Relaxed structures: RbGaP

In RbGaP, one P atom in 12 was replaced by Si or Te. All runs used one cell of 36 atoms, in which the atoms and the lattice relaxed.

Si substituting for P in RbGaP (C2/m), 1 in 12, relaxed in r2SCAN:
36
Lattice="1.0817 6.0245 7.2702 1.0817 -6.0245 7.2702 10.645 0 0.0032" pbc="T T T"
Ga 6.679 0 0.268
Si 2.17 0 1.531
Rb 4.533 -2.07 2.615
Rb 9.79 0 2.592
Rb 4.533 2.07 2.615
Rb 7.164 0 4.648
Rb 1.864 -2.008 4.694
Rb 1.864 2.008 4.694
P 4.24 -3.997 5.822
P 9.511 -1.991 5.816
P 4.216 0 5.804
P 9.511 1.991 5.816
P 4.24 3.997 5.822
Ga 10.376 -3.994 6.964
Ga 5.06 -1.993 6.969
Ga 10.394 0 6.972
Ga 5.06 1.993 6.969
Ga 10.376 3.994 6.964
Ga 7.731 -1.987 7.549
Ga 2.426 0 7.538
Ga 7.731 1.987 7.549
Ga 2.47 -4.02 7.6
Ga 2.47 4.02 7.6
P 8.581 -4.007 8.674
P 3.267 -1.972 8.69
P 8.604 0 8.717
P 3.267 1.972 8.69
P 8.581 4.007 8.674
Rb 10.95 -2.014 9.861
Rb 5.615 0 9.878
Rb 10.95 2.014 9.861
Rb 8.292 -1.998 11.952
Rb 2.998 0 12.018
Rb 8.292 1.998 11.952
P 10.645 0 13.106
Ga 6.1 0 14.304

Si substituting for P in RbGaP (C2/m), 1 in 12, relaxed in PBEsol:
36
Lattice="1.07 5.992 7.1355 1.07 -5.992 7.1355 10.5713 0 -0.003" pbc="T T T"
Ga 6.627 0 0.262
Si 2.157 0 1.534
Rb 4.498 -2.059 2.545
Rb 9.72 0 2.519
Rb 4.498 2.059 2.545
Rb 1.85 -1.998 4.617
Rb 7.114 0 4.572
Rb 1.85 1.998 4.617
P 4.205 -3.977 5.689
P 9.442 -1.98 5.677
P 4.179 0 5.663
P 9.442 1.98 5.677
P 4.205 3.977 5.689
Ga 10.308 -3.972 6.825
Ga 5.022 -1.981 6.833
Ga 10.321 0 6.833
Ga 5.022 1.981 6.833
Ga 10.308 3.972 6.825
Ga 7.67 -1.975 7.409
Ga 2.401 0 7.401
Ga 7.67 1.975 7.409
Ga 2.442 -3.997 7.462
Ga 2.442 3.997 7.462
P 8.519 -3.984 8.533
P 8.519 3.984 8.533
P 3.239 -1.961 8.555
P 8.542 0 8.578
P 3.239 1.961 8.555
Rb 10.865 -1.999 9.66
Rb 5.57 0 9.679
Rb 10.865 1.999 9.66
Rb 8.23 -1.989 11.747
Rb 8.23 1.989 11.747
Rb 2.973 0 11.811
P 10.565 0 12.833
Ga 6.056 0 14.034

Te substituting for P in RbGaP (C2/m), 1 in 12, relaxed in r2SCAN:
36
Lattice="1.0613 6.1719 7.2748 1.0613 -6.1719 7.2748 10.6248 0 -0.0231" pbc="T T T"
Ga 6.701 0 0.28
Te 2.155 0 1.63
Rb 4.601 -2.205 2.628
Rb 9.628 0 2.632
Rb 4.601 2.205 2.628
Rb 1.834 -2.047 4.666
Rb 1.834 2.047 4.666
Rb 7.113 0 4.754
P 9.491 -2.032 5.813
P 4.163 0 5.824
P 9.491 2.032 5.813
P 4.197 -4.096 5.86
P 4.197 4.096 5.86
Ga 10.32 -4.077 6.93
Ga 10.32 4.077 6.93
Ga 5.05 -2.022 6.963
Ga 10.35 0 6.954
Ga 5.05 2.022 6.963
Ga 2.34 -3.879 7.484
Ga 7.713 -2.027 7.546
Ga 2.381 0 7.547
Ga 7.713 2.027 7.546
Ga 2.34 3.879 7.484
P 8.557 -4.087 8.647
P 8.557 4.087 8.647
P 3.254 -2.006 8.696
P 8.563 0 8.688
P 3.254 2.006 8.696
Rb 10.891 -2.037 9.836
Rb 5.592 0 9.835
Rb 10.891 2.037 9.836
Rb 8.267 -2.07 11.987
Rb 2.951 0 12.013
Rb 8.267 2.07 11.987
P 10.604 0 13.109
Ga 6.223 0 14.099

Te substituting for P in RbGaP (C2/m), 1 in 12, relaxed in PBEsol:
36
Lattice="1.0511 6.1362 7.1377 1.0511 -6.1362 7.1377 10.5563 0 -0.0275" pbc="T T T"
Ga 6.656 0 0.281
Te 2.143 0 1.601
Rb 4.567 -2.186 2.559
Rb 9.571 0 2.556
Rb 4.567 2.186 2.559
Rb 1.82 -2.036 4.589
Rb 1.82 2.036 4.589
Rb 7.069 0 4.676
P 4.168 -4.069 5.721
P 9.427 -2.02 5.674
P 4.131 0 5.684
P 9.427 2.02 5.674
P 4.168 4.069 5.721
Ga 10.252 -4.054 6.791
Ga 5.011 -2.01 6.825
Ga 10.282 0 6.815
Ga 5.011 2.01 6.825
Ga 10.252 4.054 6.791
Ga 2.32 -3.858 7.347
Ga 2.32 3.858 7.347
Ga 7.657 -2.015 7.406
Ga 2.362 0 7.412
Ga 7.657 2.015 7.406
P 8.497 -4.062 8.508
P 8.505 0 8.548
P 8.497 4.062 8.508
P 3.232 -1.993 8.565
P 3.232 1.993 8.565
Rb 10.814 -2.024 9.631
Rb 5.553 0 9.636
Rb 10.814 2.024 9.631
Rb 8.209 -2.058 11.778
Rb 2.929 0 11.807
Rb 8.209 2.058 11.778
P 10.528 0 12.835
Ga 6.178 0 13.825
